Relaxed structures from a DFT study of the reaction F* + H* → HF(g) (recombinative desorption) at the two atoms of one dimer (Si-F and Ge-H) on otherwise H-covered Si(001)-2×1

They can include metastable forms, forms that only their symmetry keeps from distorting, and reference structures, such as a clean host or a free molecule. Many lattices were held, and may come from another functional. Learned potentials proposed many of the starting structures, and made any amorphous part.

A slab (1 F, 1 Ge, 47 H and 111 Si atoms), relaxed in r2SCAN+rVV10 with the first 64 atoms held:
160
Lattice="15.3748 0 0 0 15.3748 0 0 0 25" pbc="T T F"
H 1.922 0.789 6
H 5.766 0.789 6
H 9.609 0.789 6
H 13.453 0.789 6
H 1.922 3.055 6
H 5.766 3.055 6
H 9.609 3.055 6
H 13.453 3.055 6
H 1.922 4.633 6
H 5.766 4.633 6
H 9.609 4.633 6
H 13.453 4.633 6
H 1.922 6.899 6
H 5.766 6.899 6
H 9.609 6.899 6
H 13.453 6.899 6
H 1.922 8.476 6
H 5.766 8.476 6
H 9.609 8.476 6
H 13.453 8.476 6
H 1.922 10.742 6
H 5.766 10.742 6
H 9.609 10.742 6
H 13.453 10.742 6
H 1.922 12.32 6
H 5.766 12.32 6
H 9.609 12.32 6
H 13.453 12.32 6
H 1.922 14.586 6
H 5.766 14.586 6
H 9.609 14.586 6
H 13.453 14.586 6
Si 1.922 1.922 6.968
Si 5.766 1.922 6.968
Si 9.609 1.922 6.968
Si 13.453 1.922 6.968
Si 1.922 5.766 6.968
Si 5.766 5.766 6.968
Si 9.609 5.766 6.968
Si 13.453 5.766 6.968
Si 1.922 9.609 6.968
Si 5.766 9.609 6.968
Si 9.609 9.609 6.968
Si 13.453 9.609 6.968
Si 1.922 13.453 6.968
Si 5.766 13.453 6.968
Si 9.609 13.453 6.968
Si 13.453 13.453 6.968
Si 0 1.922 8.327
Si 3.844 1.922 8.327
Si 7.687 1.922 8.327
Si 11.531 1.922 8.327
Si 0 5.766 8.327
Si 3.844 5.766 8.327
Si 7.687 5.766 8.327
Si 11.531 5.766 8.327
Si 0 9.609 8.327
Si 3.844 9.609 8.327
Si 7.687 9.609 8.327
Si 11.531 9.609 8.327
Si 0 13.453 8.327
Si 3.844 13.453 8.327
Si 7.687 13.453 8.327
Si 11.531 13.453 8.327
Si 3.877 0 9.682
Si 7.654 0 9.681
Si 11.565 0 9.682
Si 15.343 0 9.682
Si 3.875 3.843 9.681
Si 7.654 3.844 9.682
Si 11.562 3.845 9.684
Si 15.342 3.843 9.681
Si 3.877 7.687 9.682
Si 7.656 7.687 9.684
Si 11.565 7.687 9.683
Si 15.342 7.687 9.683
Si 3.875 11.532 9.681
Si 7.654 11.531 9.682
Si 11.562 11.53 9.684
Si 15.343 11.532 9.681
Si 1.922 0 10.954
Si 9.609 0 10.952
Si 1.921 3.843 10.954
Si 9.606 3.847 10.957
Si 1.922 7.687 10.954
Si 9.612 7.687 10.957
Si 1.922 11.531 10.954
Si 9.606 11.528 10.957
Si 5.766 0 11.122
Si 13.454 0 11.121
Si 5.763 3.841 11.118
Si 13.455 3.842 11.12
Si 5.766 7.687 11.122
Si 13.454 7.687 11.124
Si 5.763 11.534 11.118
Si 13.455 11.533 11.12
Si 1.922 1.922 12.268
Si 9.609 1.921 12.266
Si 1.923 5.765 12.267
Si 9.614 5.769 12.276
Si 1.923 9.61 12.267
Si 9.614 9.605 12.276
Si 1.922 13.453 12.268
Si 9.609 13.453 12.266
Si 5.766 1.922 12.522
Si 13.455 1.921 12.522
Si 5.761 5.761 12.517
Si 13.459 5.762 12.522
Si 5.761 9.613 12.517
Si 13.46 9.613 12.522
Si 5.766 13.453 12.522
Si 13.455 13.454 12.522
Si 0.111 1.922 13.761
Si 3.734 1.922 13.76
Si 7.798 1.921 13.759
Si 11.422 1.917 13.758
Si 11.433 5.745 13.76
Si 0.114 5.765 13.761
Si 3.734 5.765 13.76
Si 7.787 5.754 13.76
Si 0.114 9.61 13.761
Si 3.734 9.61 13.761
Si 7.787 9.621 13.76
Si 11.433 9.629 13.76
Si 0.111 13.453 13.761
Si 3.734 13.453 13.76
Si 7.798 13.454 13.759
Si 11.422 13.458 13.758
Si 0.72 0 14.979
Si 3.127 0 14.978
Si 8.406 0 14.978
Si 10.813 0 14.978
Si 0.72 3.843 14.979
Si 3.127 3.843 14.979
Si 8.41 3.838 14.982
Si 10.817 3.833 14.979
Si 0.721 7.687 14.978
Si 3.13 7.687 14.979
Si 8.379 7.687 14.961
Ge 10.827 7.687 15.018
Si 0.72 11.531 14.979
Si 3.127 11.532 14.979
Si 8.41 11.537 14.982
Si 10.818 11.542 14.979
H 0.186 0 16.373
H 3.662 0 16.371
H 7.871 0 16.372
H 11.349 0 16.371
H 0.186 3.843 16.373
H 3.662 3.843 16.372
H 7.875 3.837 16.374
H 11.352 3.834 16.373
H 0.188 7.687 16.372
H 3.664 7.688 16.372
H 0.186 11.531 16.373
H 3.662 11.532 16.372
H 7.875 11.537 16.375
H 11.352 11.542 16.373
F 7.786 7.687 16.463
H 11.359 7.687 16.46

A slab (1 F, 1 Ge, 47 H and 111 Si atoms), relaxed in r2SCAN+rVV10 with the first 64 atoms held:
160
Lattice="15.3748 0 0 0 15.3748 0 0 0 25" pbc="T T F"
H 1.922 0.789 6
H 5.766 0.789 6
H 9.609 0.789 6
H 13.453 0.789 6
H 1.922 3.055 6
H 5.766 3.055 6
H 9.609 3.055 6
H 13.453 3.055 6
H 1.922 4.633 6
H 5.766 4.633 6
H 9.609 4.633 6
H 13.453 4.633 6
H 1.922 6.899 6
H 5.766 6.899 6
H 9.609 6.899 6
H 13.453 6.899 6
H 1.922 8.476 6
H 5.766 8.476 6
H 9.609 8.476 6
H 13.453 8.476 6
H 1.922 10.742 6
H 5.766 10.742 6
H 9.609 10.742 6
H 13.453 10.742 6
H 1.922 12.32 6
H 5.766 12.32 6
H 9.609 12.32 6
H 13.453 12.32 6
H 1.922 14.586 6
H 5.766 14.586 6
H 9.609 14.586 6
H 13.453 14.586 6
Si 1.922 1.922 6.968
Si 5.766 1.922 6.968
Si 9.609 1.922 6.968
Si 13.453 1.922 6.968
Si 1.922 5.766 6.968
Si 5.766 5.766 6.968
Si 9.609 5.766 6.968
Si 13.453 5.766 6.968
Si 1.922 9.609 6.968
Si 5.766 9.609 6.968
Si 9.609 9.609 6.968
Si 13.453 9.609 6.968
Si 1.922 13.453 6.968
Si 5.766 13.453 6.968
Si 9.609 13.453 6.968
Si 13.453 13.453 6.968
Si 0 1.922 8.327
Si 3.844 1.922 8.327
Si 7.687 1.922 8.327
Si 11.531 1.922 8.327
Si 0 5.766 8.327
Si 3.844 5.766 8.327
Si 7.687 5.766 8.327
Si 11.531 5.766 8.327
Si 0 9.609 8.327
Si 3.844 9.609 8.327
Si 7.687 9.609 8.327
Si 11.531 9.609 8.327
Si 0 13.453 8.327
Si 3.844 13.453 8.327
Si 7.687 13.453 8.327
Si 11.531 13.453 8.327
Si 3.879 0 9.683
Si 7.656 0 9.683
Si 11.566 0 9.682
Si 15.344 0 9.681
Si 3.872 3.843 9.68
Si 7.652 3.843 9.679
Si 11.564 3.844 9.683
Si 15.339 3.844 9.683
Si 3.874 7.687 9.682
Si 7.66 7.687 9.684
Si 11.568 7.687 9.684
Si 15.339 7.687 9.683
Si 3.872 11.532 9.68
Si 7.652 11.532 9.679
Si 11.564 11.53 9.683
Si 15.339 11.531 9.683
Si 9.605 3.842 10.95
Si 9.605 11.533 10.949
Si 1.923 0 10.954
Si 9.611 0 10.954
Si 1.919 3.844 10.954
Si 1.92 7.687 10.954
Si 9.614 7.687 10.96
Si 1.919 11.531 10.954
Si 5.769 0 11.125
Si 13.456 0 11.12
Si 5.762 3.838 11.116
Si 13.452 3.848 11.127
Si 5.768 7.687 11.117
Si 13.455 7.687 11.13
Si 5.762 11.537 11.116
Si 13.452 11.527 11.127
Si 1.924 1.922 12.268
Si 9.615 1.923 12.267
Si 1.918 5.765 12.268
Si 9.642 5.762 12.274
Si 1.918 9.609 12.268
Si 9.642 9.613 12.274
Si 1.924 13.453 12.267
Si 9.615 13.452 12.266
Si 5.768 1.923 12.526
Si 13.456 1.921 12.52
Si 5.751 5.762 12.51
Si 13.443 5.766 12.535
Si 5.751 9.613 12.51
Si 13.443 9.609 12.534
Si 5.768 13.452 12.526
Si 13.456 13.454 12.519
Si 7.78 5.719 13.745
Si 7.78 9.656 13.744
Si 0.111 1.922 13.76
Si 3.735 1.922 13.762
Si 7.804 1.923 13.761
Si 11.428 1.921 13.759
Si 0.106 5.767 13.762
Si 3.729 5.764 13.762
Si 11.426 5.808 13.796
Si 0.106 9.608 13.762
Si 3.729 9.61 13.761
Si 11.426 9.568 13.795
Si 0.112 13.453 13.76
Si 3.735 13.453 13.761
Si 7.804 13.452 13.761
Si 11.428 13.454 13.758
Si 8.668 7.687 14.606
Si 0.72 0 14.978
Si 3.127 0 14.979
Si 8.413 0 14.979
Si 10.821 0 14.974
Si 0.717 3.845 14.978
Si 3.125 3.843 14.98
Si 8.442 3.833 14.989
Si 10.848 3.852 14.971
Si 0.719 7.687 14.98
Si 3.127 7.687 14.979
Si 0.717 11.53 14.978
Si 3.125 11.532 14.98
Si 8.442 11.542 14.988
Si 10.848 11.523 14.97
Ge 10.997 7.688 15.293
H 0.187 -0.001 16.372
H 3.662 0 16.372
H 7.879 -0.001 16.372
H 11.352 0 16.369
H 0.186 3.841 16.373
H 3.661 3.845 16.373
H 11.361 3.832 16.373
H 7.89 3.855 16.375
H 0.19 7.687 16.375
H 3.666 7.688 16.371
H 0.186 11.533 16.373
H 3.661 11.53 16.373
H 7.89 11.519 16.374
H 11.361 11.543 16.372
F 8.245 7.694 16.82
H 9.202 7.694 16.924
